Relaxed crystal structures

MgS (Fm-3m), relaxed in r2SCAN+rVV10:
{"group": "Fm-3m", "cell": {"a": 5.19}, "sites": [["Mg", "4a", 0, 0, 0], ["S", "4b", 0.5, 0.5, 0.5]]}

MgZn2S3 (I-4m2), relaxed in r2SCAN+rVV10:
{"group": "I-4m2", "cell": {"a": 3.855, "c": 16.442}, "sites": [["Mg", "2a", 0, 0, 0], ["Zn", "4e", 0, 0, 0.3302], ["S", "4f", 0, 0.5, 0.0893], ["S", "2d", 0, 0.5, 0.75]]}

MgAl2As2Se (Imm2), relaxed in r2SCAN+rVV10:
{"group": "Imm2", "cell": {"a": 4.028, "b": 12.178, "c": 5.826}, "sites": [["Mg", "2a", 0, 0, 0], ["Al", "4d", 0, 0.3263, 0.0051], ["As", "4d", 0, 0.1721, 0.7406], ["Se", "2b", 0, 0.5, 0.7823]]}

MgAl2As2Se (Pmn21), relaxed in r2SCAN+rVV10:
{"group": "Pmn2_1", "cell": {"a": 4.045, "b": 36.909, "c": 5.721}, "sites": [["Mg", "2a", 0, 0.0289, 0.0155], ["Mg", "2a", 0, 0.9113, 0.0163], ["Mg", "2a", 0, 0.148, 0], ["Al", "2a", 0, 0.795, -0.0072], ["Al", "2a", 0, 0.2573, -0.0238], ["Al", "2a", 0, 0.6891, -0.0225], ["Al", "2a", 0, 0.3652, -0.0228], ["Al", "2a", 0, 0.5811, -0.0228], ["Al", "2a", 0, 0.4731, -0.0229], ["Se", "2a", 0, 0.9701, 0.7809], ["Se", "2a", 0, 0.0876, 0.7812], ["Se", "2a", 0, 0.8524, 0.774], ["As", "2a", 0, 0.2034, 0.7301], ["As", "2a", 0, 0.7432, 0.7239], ["As", "2a", 0, 0.3114, 0.7253], ["As", "2a", 0, 0.6351, 0.7251], ["As", "2a", 0, 0.4192, 0.7251], ["As", "2a", 0, 0.5271, 0.725]]}
